Relaxed point defects in GaAl2N3 (Cmc21)

Each is one defect in a periodic cell, named by the atoms that it adds and removes. Nearby atoms may have rearranged, and its site needn't be the most stable one. Unless it was free, the lattice is the bulk crystal's, which may come from another functional.

N in place of one Ga atom (Al32Ga15N49, charge +1, atomic moments summing to 0.7 μB), loosely relaxed in r2SCAN:
96
Lattice="0 -10.8402 0 -9.3912 -5.4201 0 0 -5.4201 -10.1123" pbc="T T T"
Al -7.768 -17.198 -10.055
Ga -9.39 -14.478 -10.094
Al -3.151 -14.43 -10.109
Al -1.642 -11.759 -10.051
N -0.03 -14.21 -9.912
N -0.032 -14.338 -8.477
N -4.691 -17.196 -8.153
N -7.771 -17.118 -8.191
N -6.309 -14.415 -8.22
N -3.111 -14.398 -8.221
N -4.712 -11.774 -8.155
N -7.804 -11.711 -8.235
N -1.643 -11.684 -8.187
N -6.295 -8.984 -8.233
N -3.09 -8.987 -8.218
N -1.593 -6.284 -8.226
N -0.004 -9.074 -8.137
Al -1.614 -15.349 -7.664
Al -7.793 -9.935 -7.681
Al -6.256 -18.063 -7.57
Al -7.81 -15.337 -7.57
Ga -4.709 -15.336 -7.577
Al -6.282 -12.638 -7.587
Al -3.148 -12.635 -7.563
Ga -0.017 -12.527 -7.585
Ga -4.691 -9.914 -7.579
Al -1.591 -9.909 -7.564
Al -3.115 -7.215 -7.583
Ga -0.002 -7.21 -7.574
N -7.816 -9.948 -5.766
N -1.581 -4.529 -5.756
N -7.783 -15.38 -5.684
N -6.313 -12.663 -5.691
N -3.095 -12.667 -5.679
N -1.608 -9.956 -5.677
N -6.297 -7.253 -5.688
N -3.08 -7.243 -5.686
N -4.691 -15.307 -5.622
N -0.005 -12.602 -5.648
N -4.698 -9.885 -5.621
N -0.001 -7.186 -5.617
Al -7.808 -17.159 -5.063
Ga -9.388 -14.471 -5.051
Al -6.268 -14.442 -5.055
Al -3.108 -14.447 -5.07
Ga -4.704 -11.752 -5.05
Al -7.828 -11.733 -5.07
Al -1.585 -11.731 -5.05
Al -6.285 -9.032 -5.074
Ga -4.692 -6.334 -5.051
Al -1.566 -6.314 -5.065
Ga -0.001 -3.619 -5.062
Al -3.121 -9.022 -5.045
N -6.291 -14.43 -3.168
N -1.597 -11.715 -3.154
N -6.318 -9.033 -3.173
N -3.084 -9.012 -3.151
N -7.787 -6.314 -3.176
N -3.067 -3.604 -3.17
N -9.379 -14.53 -3.085
N -4.694 -11.8 -3.091
N -7.809 -11.744 -3.141
N -9.389 -9.092 -3.107
N -4.695 -6.38 -3.093
N -1.581 -6.323 -3.137
Al -7.798 -15.379 -2.532
Ga -9.39 -12.715 -2.525
Al -6.266 -12.663 -2.53
Al -3.107 -12.659 -2.536
Al -7.824 -9.963 -2.524
Ga -4.696 -9.934 -2.533
Al -1.563 -9.939 -2.508
Ga -9.386 -7.223 -2.532
Al -6.278 -7.249 -2.542
Al -3.123 -7.239 -2.525
Ga -4.686 -4.511 -2.536
Al -1.563 -4.539 -2.523
N -7.631 -15.456 -0.67
N -6.294 -12.678 -0.633
N -3.063 -12.672 -0.638
N -7.814 -10.025 -0.624
N -4.704 -9.899 -0.57
N -1.647 -9.939 -0.605
N -6.309 -7.284 -0.644
N -9.388 -7.205 -0.572
N -3.105 -7.249 -0.629
N -1.577 -4.593 -0.624
N -4.66 -4.472 -0.574
N -0.034 -7.457 -0.327
Ga -4.673 -11.758 -0.004
Al -1.546 -11.731 -0.002
Al -6.285 -9.053 -0.002
Al -7.821 -6.343 -0.013
Ga -4.721 -6.333 -0.008
Al -6.228 -3.605 -0.01
Al -3.094 -3.612 -0.001

N in place of one Ga atom (Al32Ga15N49, charge -1, atomic moments summing to 0.7 μB), loosely relaxed in r2SCAN:
96
Lattice="0 -10.8402 0 -9.3912 -5.4201 0 0 -5.4201 -10.1123" pbc="T T T"
Al -7.747 -17.148 -10.083
Al -3.127 -14.473 -10.106
Al -6.293 -14.447 -10.11
Ga -4.712 -11.761 -10.111
Al -1.617 -11.751 -10.093
Al -6.261 -9.033 -10.1
Ga -0.001 -9.036 -10.11
N -7.78 -17.136 -8.213
N -6.314 -14.43 -8.215
N -3.104 -14.431 -8.208
N -7.782 -11.714 -8.211
N -1.601 -11.724 -8.223
N -6.289 -9.009 -8.206
N -3.079 -9.018 -8.217
N -1.611 -6.303 -8.211
N -4.696 -17.214 -8.146
N -4.692 -11.794 -8.146
N 0 -9.078 -8.146
N -0.002 -14.493 -7.847
Ga -9.386 -18.084 -7.566
Al -6.269 -18.082 -7.576
Al -7.818 -15.362 -7.58
Al -1.564 -15.352 -7.588
Ga -4.699 -15.345 -7.583
Al -6.276 -12.65 -7.59
Al -3.117 -12.666 -7.582
Al -7.829 -9.927 -7.58
Ga -4.694 -9.928 -7.581
Al -1.571 -9.949 -7.586
Al -3.115 -7.236 -7.59
Ga -0.001 -7.198 -7.585
N -7.78 -15.385 -5.693
N -6.295 -12.681 -5.693
N -3.087 -12.677 -5.687
N -7.74 -9.985 -5.656
N -1.613 -9.968 -5.699
N -6.303 -7.255 -5.682
N -3.095 -7.263 -5.693
N -1.651 -4.567 -5.66
N -9.389 -17.987 -5.592
N -4.704 -15.318 -5.62
N -9.39 -12.606 -5.613
N -4.689 -9.898 -5.62
Al -6.272 -14.451 -5.06
Ga -4.691 -11.76 -5.051
Al -7.802 -11.744 -5.063
Ga -0.004 -9.065 -5.066
Al -3.119 -9.034 -5.06
Ga -4.696 -6.34 -5.05
Al -1.589 -6.325 -5.065
Ga -0.001 -3.634 -5.149
Al -7.815 -17.157 -5.044
Al -3.129 -14.455 -5.047
Al -1.575 -11.74 -5.048
Al -6.261 -9.033 -5.043
N -6.302 -14.42 -3.176
N -7.774 -11.728 -3.159
N -1.612 -11.726 -3.169
N -3.092 -9.002 -3.18
N -7.78 -6.297 -3.16
N -1.617 -6.309 -3.161
N -3.093 -3.588 -3.151
N -4.691 -11.786 -3.086
N -0.008 -9.098 -3.116
N -6.299 -9.004 -3.148
N -4.698 -6.367 -3.085
N 0 -3.664 -3.122
Ga -0.001 -7.239 -2.645
Al -1.568 -4.522 -2.552
Al -7.817 -15.358 -2.51
Al -6.259 -12.659 -2.525
Al -3.111 -12.65 -2.514
Al -1.586 -9.951 -2.495
Al -7.822 -9.94 -2.549
Ga -4.685 -9.917 -2.512
Al -6.279 -7.226 -2.514
Al -3.129 -7.245 -2.527
Ga -4.706 -4.498 -2.516
Ga -0.003 -1.797 -2.543
N -7.656 -15.399 -0.681
N -1.784 -10.037 -0.688
N -9.35 -12.674 -0.609
N -6.285 -12.673 -0.632
N -3.08 -12.705 -0.623
N -7.804 -9.981 -0.642
N -4.738 -9.89 -0.556
N -6.322 -7.255 -0.622
N -3.094 -7.263 -0.633
N -1.584 -4.577 -0.643
N -4.672 -4.478 -0.558
N -0.003 -1.764 -0.571
N -9.343 -13.986 -0.262
Ga -4.669 -11.754 0
Al -1.571 -11.705 -0.003
Al -7.842 -6.265 0
Al -3.104 -3.627 0.001

N in place of one Ga atom (Al32Ga15N49, charge -3, atomic moments summing to 0.7 μB), loosely relaxed in r2SCAN:
96
Lattice="0 -10.8402 0 -9.3912 -5.4201 0 0 -5.4201 -10.1123" pbc="T T T"
Al -1.648 -11.764 -10.088
N -0.456 -13.216 -9.783
N -7.738 -17.126 -8.251
N -9.387 -14.508 -8.155
N -6.303 -14.438 -8.217
N -3.079 -14.428 -8.212
N -7.772 -11.752 -8.219
N -1.696 -11.648 -8.182
N -6.288 -9.02 -8.209
N -3.089 -9.006 -8.218
N -1.613 -6.332 -8.221
N -4.685 -17.215 -8.144
N -4.713 -11.804 -8.145
Ga -0.017 -12.741 -7.837
Al -6.269 -18.087 -7.593
Al -7.816 -15.38 -7.592
Al -1.59 -15.401 -7.557
Ga -4.684 -15.344 -7.6
Al -6.276 -12.671 -7.583
Al -3.127 -12.657 -7.576
Ga -9.386 -12.631 -7.591
Al -7.783 -9.985 -7.553
Ga -4.688 -9.935 -7.589
Al -1.578 -9.927 -7.571
Al -3.119 -7.243 -7.589
N -9.38 -20.027 -7.538
N -9.388 -17.967 -5.675
N -7.778 -15.389 -5.703
N -6.291 -12.704 -5.685
N -3.101 -12.693 -5.683
N -1.605 -9.953 -5.687
N -6.299 -7.269 -5.696
N -3.102 -7.281 -5.695
N -4.716 -15.325 -5.63
N -9.387 -12.609 -5.617
N -7.659 -10.039 -5.63
N -4.668 -9.909 -5.625
N -1.719 -4.614 -5.639
Ga -9.385 -9.062 -5.373
Al -7.836 -17.177 -5.077
Al -6.278 -14.471 -5.051
Al -1.556 -11.756 -5.094
Al -3.112 -9.044 -5.052
Ga -4.702 -6.344 -5.061
Ga -9.384 -14.488 -5.049
Al -3.146 -14.467 -5.034
Al -7.795 -11.768 -5.031
Ga -4.692 -11.767 -5.043
Al -6.236 -9.043 -5.037
Al -1.595 -6.347 -5.048
N -6.304 -14.431 -3.171
N -1.609 -11.743 -3.207
N -9.389 -9.104 -3.177
N -6.277 -9.006 -3.151
N -3.087 -9.009 -3.18
N -7.781 -6.309 -3.185
N -1.625 -6.327 -3.171
N -4.688 -11.79 -3.083
N -7.775 -11.747 -3.146
N 0 -9.106 -3.109
N -4.705 -6.368 -3.104
N -3.102 -3.595 -3.148
Al -7.823 -9.94 -2.578
Ga -0.014 -7.258 -2.552
Al -1.556 -4.535 -2.568
Ga -0.001 -1.83 -2.58
Al -7.823 -15.377 -2.462
Al -6.259 -12.67 -2.516
Al -3.1 -12.655 -2.519
Al -1.573 -9.975 -2.495
Ga -4.67 -9.92 -2.487
Al -6.282 -7.228 -2.521
Al -3.134 -7.245 -2.535
Ga -4.709 -4.505 -2.503
N -7.64 -15.458 -0.671
N -9.266 -12.393 -0.664
N -1.774 -10.104 -0.723
N -7.749 -9.931 -0.667
N -3.143 -7.243 -0.664
N -1.607 -4.559 -0.651
N -6.233 -12.679 -0.631
N -3.075 -12.723 -0.632
N -6.305 -7.272 -0.633
N -9.385 -7.213 -0.591
N -4.67 -4.479 -0.55
N -4.692 -9.882 -0.537
Ga -4.633 -11.751 -0.005
Al -7.691 -11.69 -0.019
Al -1.559 -11.729 -0.027
Ga -9.384 -9.066 -0.023
Al -6.255 -9.018 -0.005
Al -3.011 -9.025 -0.011
Al -7.828 -6.283 -0.022
Ga -4.725 -6.342 -0.007
Al -6.295 -3.637 -0.006
Al -3.106 -3.629 -0.004

N in place of one Al atom (Al31Ga16N49, charge +2), loosely relaxed in r2SCAN:
96
Lattice="0 -10.8402 0 -9.3912 -5.4201 0 0 -5.4201 -10.1123" pbc="T T T"
Ga -9.379 -19.824 -10.08
Al -7.861 -17.214 -10.081
Ga -4.647 -17.222 -10.083
Al -1.541 -17.141 -10.103
Al -6.268 -14.486 -10.101
Al -3.12 -14.447 -10.111
Al -7.744 -11.752 -10.083
Ga -4.754 -11.77 -10.084
Al -1.606 -11.721 -10.102
Al -3.147 -8.965 -10.081
N -6.3 -9.009 -8.535
N -4.683 -17.216 -8.153
N -7.792 -17.146 -8.22
N -9.389 -14.496 -8.162
N -6.299 -14.436 -8.214
N -3.085 -14.427 -8.222
N -4.7 -11.791 -8.152
N -7.77 -11.725 -8.219
N -1.613 -11.713 -8.21
N -3.086 -8.997 -8.213
N -1.597 -6.295 -8.212
N -9.389 -19.909 -8.149
Al -6.268 -18.042 -7.645
Al -7.818 -15.362 -7.589
Al -1.577 -15.361 -7.576
Ga -4.685 -15.342 -7.584
Al -6.268 -12.665 -7.575
Al -3.115 -12.657 -7.574
Ga -9.389 -12.639 -7.573
Ga -0.014 -12.625 -7.561
Al -7.839 -9.962 -7.643
Ga -4.662 -9.94 -7.631
Al -1.566 -9.94 -7.577
Al -3.103 -7.224 -7.565
N -7.784 -15.392 -5.699
N -6.297 -12.674 -5.694
N -3.091 -12.673 -5.677
N -7.757 -9.957 -5.745
N -1.602 -9.958 -5.681
N -4.706 -9.886 -5.67
N -6.302 -7.281 -5.745
N -3.085 -7.251 -5.679
N -1.601 -4.538 -5.68
N -9.388 -18.023 -5.611
N -4.687 -15.323 -5.63
N -9.381 -12.601 -5.61
Al -7.809 -17.163 -5.067
Al -6.267 -14.457 -5.105
Ga -4.7 -11.759 -5.058
Al -7.801 -11.74 -5.065
Al -1.575 -11.737 -5.051
Ga -9.379 -9.049 -5.061
Al -6.267 -9.033 -5.062
Al -3.118 -9.028 -5.061
Ga -4.696 -6.343 -5.067
Al -1.571 -6.317 -5.051
Ga -9.38 -14.471 -5.045
Al -3.121 -14.453 -5.049
N -6.296 -14.432 -3.22
N -1.602 -11.717 -3.155
N -6.302 -9.012 -3.17
N -3.091 -9.011 -3.155
N -1.611 -6.297 -3.155
N -9.362 -14.504 -3.056
N -4.709 -11.8 -3.069
N -7.763 -11.735 -3.141
N -9.383 -9.085 -3.085
N -4.707 -6.352 -3.079
N -7.764 -6.279 -3.144
N -3.111 -3.593 -3.132
Al -7.759 -15.334 -2.56
Al -6.265 -12.713 -2.566
Ga -4.741 -4.481 -2.565
Al -3.111 -12.646 -2.531
Al -7.807 -9.955 -2.527
Ga -4.696 -9.931 -2.528
Al -1.563 -9.941 -2.53
Ga -9.38 -7.208 -2.54
Al -6.268 -7.244 -2.53
Al -3.127 -7.226 -2.535
Ga -0.009 -7.207 -2.536
Al -1.583 -4.521 -2.528
N -3.06 -12.656 -0.636
N -7.766 -10.027 -0.629
N -4.7 -9.948 -0.562
N -1.558 -9.94 -0.626
N -6.297 -7.286 -0.638
N -3.134 -7.218 -0.629
N -0.03 -7.167 -0.573
N -9.34 -7.137 -0.572
N -1.669 -4.523 -0.627
N -7.507 -15.227 -0.539
N -6.305 -12.991 -0.541
N -4.969 -4.312 -0.48
N -6.268 -14.449 -0.006
Ga 0 -3.624 -0.003

N in place of one Al atom (Al31Ga16N49, charge -2), loosely relaxed in r2SCAN:
96
Lattice="0 -10.8402 0 -9.3912 -5.4201 0 0 -5.4201 -10.1123" pbc="T T T"
Al -7.819 -17.258 -10.055
Ga -4.628 -17.201 -10.095
Ga -9.366 -14.514 -10.108
N -6.803 -19.23 -9.985
N -7.791 -17.1 -8.169
N -6.296 -14.423 -8.213
N -3.084 -14.423 -8.212
N -4.691 -11.789 -8.152
N -7.768 -11.711 -8.227
N -1.605 -11.717 -8.224
N -3.058 -8.996 -8.223
N -1.597 -6.29 -8.221
N -4.676 -17.194 -8.139
N -9.383 -14.493 -8.133
N -0.002 -14.492 -8.148
N -6.304 -8.922 -8.092
Ga -4.713 -9.889 -7.685
Ga -9.387 -18.058 -7.584
Al -6.267 -18.03 -7.562
Al -1.565 -15.355 -7.596
Al -7.812 -15.34 -7.571
Ga -4.686 -15.332 -7.579
Ga -9.375 -12.618 -7.6
Al -6.26 -12.64 -7.595
Al -3.12 -12.643 -7.594
Al -7.794 -9.914 -7.629
Al -1.57 -9.943 -7.593
Al -3.104 -7.234 -7.589
N -7.776 -15.373 -5.682
N -6.294 -12.679 -5.695
N -3.077 -12.673 -5.694
N -7.779 -9.972 -5.701
N -1.603 -9.971 -5.7
N -4.684 -9.893 -5.652
N -3.074 -7.254 -5.694
N -6.287 -7.227 -5.67
N -1.603 -4.543 -5.696
N -9.388 -18.026 -5.623
N -4.685 -15.308 -5.623
N -9.383 -12.592 -5.635
Al -7.809 -17.16 -5.066
Al -3.111 -14.448 -5.052
Al -7.802 -11.741 -5.059
Ga -4.687 -11.748 -5.067
Al -1.566 -11.741 -5.052
Ga -9.376 -9.055 -5.055
Al -6.261 -9.027 -5.091
Al -3.118 -9.037 -5.069
Ga -0.004 -9.038 -5.068
Al -1.569 -6.316 -5.059
Al -6.259 -14.451 -5.042
Ga -4.682 -6.332 -5.038
N -6.302 -14.452 -3.163
N -7.76 -11.745 -3.16
N -1.592 -11.723 -3.159
N -6.297 -9.03 -3.175
N -3.08 -9.021 -3.172
N -7.774 -6.331 -3.201
N -1.608 -6.3 -3.169
N -3.072 -3.587 -3.175
N -4.685 -11.804 -3.095
N -9.375 -9.099 -3.095
N -0.011 -9.068 -3.138
N -4.69 -6.389 -3.103
Al -7.831 -15.389 -2.542
Al -6.247 -12.702 -2.515
Al -3.103 -12.667 -2.526
Ga -9.387 -12.643 -2.528
Al -7.8 -9.972 -2.512
Ga -4.687 -9.935 -2.526
Al -1.556 -9.945 -2.508
Ga -9.366 -7.221 -2.51
Al -6.267 -7.245 -2.54
Al -3.119 -7.242 -2.522
Al -1.573 -4.527 -2.519
Ga -4.698 -4.514 -2.445
N -8.066 -15.576 -0.784
N -3.045 -12.687 -0.636
N -6.256 -12.594 -0.608
N -7.77 -10.016 -0.616
N -1.635 -9.974 -0.626
N -4.692 -9.915 -0.562
N -9.386 -7.255 -0.553
N -6.303 -7.295 -0.645
N -3.079 -7.3 -0.638
N -0.026 -7.176 -0.584
N -4.504 -4.581 -0.604
N -1.56 -4.561 -0.632
Ga -9.318 -14.464 -0.012
Al -6.272 -9.06 -0.002
Al -3.115 -9.047 -0.002
Al -7.811 -6.333 -0.024
Ga -4.703 -6.321 -0.024
Al -1.592 -6.332 -0.018
Al -3.099 -3.639 -0.017
Al -1.537 -0.901 -0.014

N in place of one Al atom (Al31Ga16N49, charge -4), loosely relaxed in r2SCAN:
96
Lattice="0 -10.8402 0 -9.3912 -5.4201 0 0 -5.4201 -10.1123" pbc="T T T"
Ga -8.565 -19.633 -9.981
Al -7.793 -17.118 -10.03
N -6.793 -18.722 -9.677
N -4.689 -17.219 -8.211
N -6.305 -14.422 -8.222
N -3.085 -14.439 -8.233
N -7.792 -11.752 -8.222
N -4.687 -11.832 -8.163
N -1.629 -11.733 -8.219
N -3.069 -9.02 -8.22
N -1.61 -6.3 -8.226
N -9.306 -19.9 -8.139
N -7.89 -17.002 -8.108
N -0.018 -9.062 -8.144
Al -6.338 -18.176 -7.865
Al -1.531 -15.343 -7.674
Ga -4.698 -15.375 -7.616
Al -3.126 -12.679 -7.599
Al -6.263 -12.648 -7.592
Ga -0.006 -12.619 -7.56
Ga -4.657 -9.97 -7.584
Al -1.573 -9.956 -7.596
Al -3.134 -7.241 -7.613
Ga -0.021 -7.213 -7.602
Al -7.834 -15.296 -7.537
Al -7.83 -10.019 -7.475
N -6.285 -9.133 -7.439
N -7.791 -15.34 -5.662
N -4.69 -15.309 -5.654
N -6.303 -12.676 -5.692
N -3.077 -12.698 -5.699
N -1.589 -9.983 -5.705
N -3.087 -7.264 -5.711
N -6.301 -7.162 -5.745
N -1.619 -4.55 -5.74
N -0.017 -12.617 -5.608
N -7.905 -10.045 -5.586
N -4.58 -9.965 -5.566
N -0.021 -7.197 -5.639
Al -6.261 -9.038 -5.418
Al -7.802 -17.163 -5.115
Al -6.257 -14.457 -5.057
Al -3.118 -14.47 -5.072
Ga -4.727 -6.35 -5.076
Al -1.587 -6.316 -5.078
Al -7.84 -11.783 -5.023
Ga -4.677 -11.778 -5.03
Al -1.577 -11.748 -5.048
Al -3.088 -9.041 -5.042
Ga -0.017 -9.045 -5.049
Ga -0.034 -3.641 -5.018
N -6.304 -9.031 -3.266
N -6.304 -14.459 -3.191
N -7.786 -11.763 -3.161
N -1.602 -11.727 -3.167
N -3.058 -9.008 -3.164
N -7.788 -6.345 -3.238
N -1.612 -6.3 -3.181
N -3.081 -3.602 -3.187
N -4.688 -11.82 -3.079
N -0.016 -9.075 -3.13
N -4.694 -6.388 -3.119
N -0.015 -3.675 -3.068
Al -7.833 -15.412 -2.571
Al -7.789 -9.962 -2.568
Ga -4.709 -9.91 -2.58
Al -6.277 -7.272 -2.594
Al -6.273 -12.708 -2.53
Al -3.104 -12.677 -2.521
Al -1.552 -9.95 -2.452
Ga -9.372 -7.212 -2.511
Al -3.124 -7.24 -2.527
Ga -0.004 -7.234 -2.5
Al -1.588 -4.538 -2.506
Ga -4.721 -4.52 -2.449
N -7.996 -15.633 -0.831
N -6.251 -12.477 -0.719
N -6.305 -7.292 -0.672
N -3.044 -12.723 -0.642
N -9.365 -12.543 -0.58
N -1.701 -10.031 -0.642
N -7.778 -9.944 -0.646
N -4.699 -9.867 -0.6
N -3.074 -7.286 -0.644
N -4.553 -4.571 -0.599
N -1.583 -4.58 -0.62
N -0.013 -1.839 -0.557
Ga -4.627 -11.746 -0.06
Al -1.55 -11.726 -0.029
Ga -9.389 -9.084 -0.009
Al -3.092 -9.057 -0.037
Al -6.267 -9.038 -0.023
Al -7.825 -6.352 -0.033
Al -1.571 -6.365 -0.011
Ga -4.712 -6.325 -0.038
Al -3.131 -3.654 -0.01

N in place of one Al atom (Al31Ga16N49, charge +1, atomic moments summing to 0.8 μB), loosely relaxed in r2SCAN:
96
Lattice="0 -10.8402 0 -9.3912 -5.4201 0 0 -5.4201 -10.1123" pbc="T T T"
Ga -9.335 -19.844 -10.081
Al -7.827 -17.244 -10.094
Ga -4.681 -17.248 -10.091
Al -1.549 -17.146 -10.1
Al -6.268 -14.478 -10.111
Al -7.74 -11.711 -10.095
Ga -4.76 -11.731 -10.096
Al -1.599 -11.728 -10.098
Al -3.183 -8.979 -10.089
N -7.77 -17.157 -8.224
N -4.7 -17.224 -8.153
N -6.3 -14.425 -8.22
N -3.08 -14.426 -8.227
N -4.693 -11.773 -8.158
N -7.778 -11.702 -8.222
N -1.601 -11.719 -8.21
N -0.002 -9.078 -8.166
N -3.102 -9.011 -8.218
N -1.609 -6.3 -8.211
N -9.376 -19.924 -8.145
N -6.3 -9.013 -7.996
Ga -9.384 -18.056 -7.568
Al -7.818 -15.371 -7.611
Al -1.57 -15.363 -7.583
Ga -4.685 -15.349 -7.608
Ga -9.385 -12.633 -7.588
Al -6.268 -12.643 -7.592
Al -3.118 -12.649 -7.59
Ga -4.704 -9.916 -7.551
Al -1.579 -9.94 -7.587
Al -3.119 -7.238 -7.571
Al -6.267 -18.078 -7.55
Al -7.812 -9.944 -7.543
N -7.791 -15.391 -5.717
N -4.68 -15.318 -5.65
N -6.299 -12.663 -5.705
N -3.087 -12.672 -5.691
N -1.605 -9.959 -5.688
N -3.084 -7.257 -5.679
N -6.298 -7.235 -5.651
N -1.602 -4.541 -5.686
N -9.388 -18.025 -5.61
N -9.387 -12.607 -5.622
N -7.8 -9.973 -5.645
N -4.678 -9.9 -5.582
Al -7.816 -17.155 -5.053
Ga -9.387 -14.471 -5.068
Al -6.266 -14.454 -5.141
Al -3.116 -14.448 -5.071
Ga -4.691 -11.761 -5.054
Al -7.814 -11.748 -5.051
Al -1.575 -11.736 -5.059
Al -6.27 -9.03 -5.064
Ga -4.687 -6.333 -5.056
Al -1.571 -6.318 -5.057
Al -3.111 -9.03 -5.034
Ga -0.003 -3.628 -5.03
N -6.294 -14.434 -3.268
N -1.605 -11.714 -3.157
N -6.301 -9.012 -3.153
N -1.607 -6.295 -3.156
N -3.095 -3.586 -3.162
N -9.372 -14.501 -3.088
N -4.7 -11.804 -3.078
N -7.772 -11.74 -3.144
N -3.079 -9.005 -3.13
N -4.694 -6.354 -3.082
N -7.778 -6.283 -3.146
N -0.001 -3.658 -3.057
Al -7.768 -15.333 -2.611
Al -6.264 -12.709 -2.611
Ga -4.727 -4.481 -2.614
Al -3.112 -12.649 -2.533
Al -7.806 -9.958 -2.529
Ga -4.697 -9.934 -2.532
Al -1.555 -9.94 -2.525
Ga -9.384 -7.202 -2.526
Al -6.267 -7.238 -2.539
Al -3.122 -7.221 -2.524
Ga -0.006 -7.214 -2.532
Al -1.588 -4.52 -2.524
N -7.496 -15.222 -0.663
N -6.304 -13.005 -0.662
N -3.067 -12.662 -0.637
N -7.765 -10.035 -0.627
N -4.699 -9.955 -0.56
N -1.545 -9.943 -0.623
N -6.298 -7.274 -0.64
N -3.133 -7.215 -0.623
N -0.022 -7.177 -0.57
N -9.34 -7.133 -0.562
N -1.679 -4.528 -0.626
N -4.981 -4.299 -0.603
N -6.264 -14.451 -0.275
Al -3.116 -9.03 -0.003
Ga -0.001 -3.627 -0.007

N in place of one Al atom (Al31Ga16N49, charge -1, atomic moments summing to 0.7 μB), loosely relaxed in r2SCAN:
96
Lattice="0 -10.8402 0 -9.3912 -5.4201 0 0 -5.4201 -10.1123" pbc="T T T"
Ga -4.605 -17.216 -10.058
Al -6.261 -14.483 -10.109
Al -7.841 -17.228 -10.039
N -6.887 -19.157 -9.694
N -6.355 -8.804 -8.379
N -7.801 -17.074 -8.16
N -0.012 -14.478 -8.162
N -6.294 -14.416 -8.211
N -3.083 -14.41 -8.216
N -4.7 -11.777 -8.171
N -7.758 -11.697 -8.233
N -1.611 -11.708 -8.23
N -3.05 -8.976 -8.238
N -1.589 -6.28 -8.224
N -4.661 -17.176 -8.113
N -9.382 -14.477 -8.14
Ga -4.698 -9.876 -7.775
Al -7.822 -9.908 -7.661
Al -7.815 -15.315 -7.561
Ga -4.678 -15.308 -7.569
Al -1.569 -15.347 -7.594
Ga -9.371 -12.607 -7.595
Al -6.259 -12.635 -7.593
Al -3.124 -12.629 -7.593
Ga -0.01 -12.625 -7.584
Al -1.566 -9.935 -7.598
Al -3.088 -7.22 -7.58
Al -6.264 -17.95 -7.545
N -7.775 -15.372 -5.676
N -6.295 -12.682 -5.695
N -3.091 -12.664 -5.691
N -7.756 -9.959 -5.742
N -1.605 -9.968 -5.706
N -4.713 -9.875 -5.721
N -3.071 -7.252 -5.692
N -6.291 -7.245 -5.688
N -1.6 -4.54 -5.696
N -4.687 -15.307 -5.617
N -9.375 -12.587 -5.629
N 0 -12.604 -5.628
Al -7.817 -17.158 -5.065
Al -7.792 -11.74 -5.058
Ga -4.706 -11.743 -5.07
Al -1.571 -11.74 -5.056
Ga -9.372 -9.053 -5.068
Al -6.26 -9.028 -5.072
Al -3.13 -9.039 -5.092
Ga -0.005 -9.038 -5.061
Al -1.564 -6.316 -5.058
Al -6.259 -14.451 -5.03
Al -3.112 -14.444 -5.047
Ga -4.675 -6.33 -5.041
N -1.595 -11.735 -3.165
N -6.294 -9.04 -3.177
N -3.094 -9.041 -3.19
N -7.773 -6.338 -3.197
N -1.603 -6.313 -3.17
N -3.07 -3.597 -3.168
N -6.3 -14.47 -3.15
N -7.748 -11.758 -3.141
N -4.71 -11.823 -3.069
N -9.365 -9.112 -3.106
N -0.009 -9.083 -3.125
N -4.69 -6.396 -3.105
Al -7.826 -15.401 -2.527
Ga -9.387 -12.653 -2.527
Al -6.263 -12.747 -2.467
Al -3.105 -12.673 -2.527
Al -7.796 -9.98 -2.514
Al -1.566 -9.957 -2.525
Ga -4.69 -9.95 -2.518
Al -6.265 -7.254 -2.541
Al -3.118 -7.258 -2.537
Ga -9.368 -7.234 -2.521
Al -1.565 -4.538 -2.529
Ga -4.692 -4.526 -2.441
N -7.986 -15.546 -0.74
N -3.073 -7.312 -0.65
N -3.042 -12.692 -0.637
N -7.751 -10.03 -0.62
N -1.63 -9.986 -0.638
N -4.693 -9.943 -0.555
N -9.379 -7.255 -0.562
N -6.296 -7.307 -0.65
N -0.008 -7.195 -0.577
N -4.536 -4.568 -0.578
N -1.551 -4.571 -0.64
N -6.233 -12.752 -0.465
Ga -9.345 -14.492 -0.029
Ga -9.363 -9.093 0.001
Al -3.113 -9.056 -0.004
Al -7.8 -6.342 -0.03
Ga -4.694 -6.338 -0.043
Al -1.585 -6.344 -0.023
Al -3.088 -3.644 -0.034
Al -1.533 -0.912 -0.015
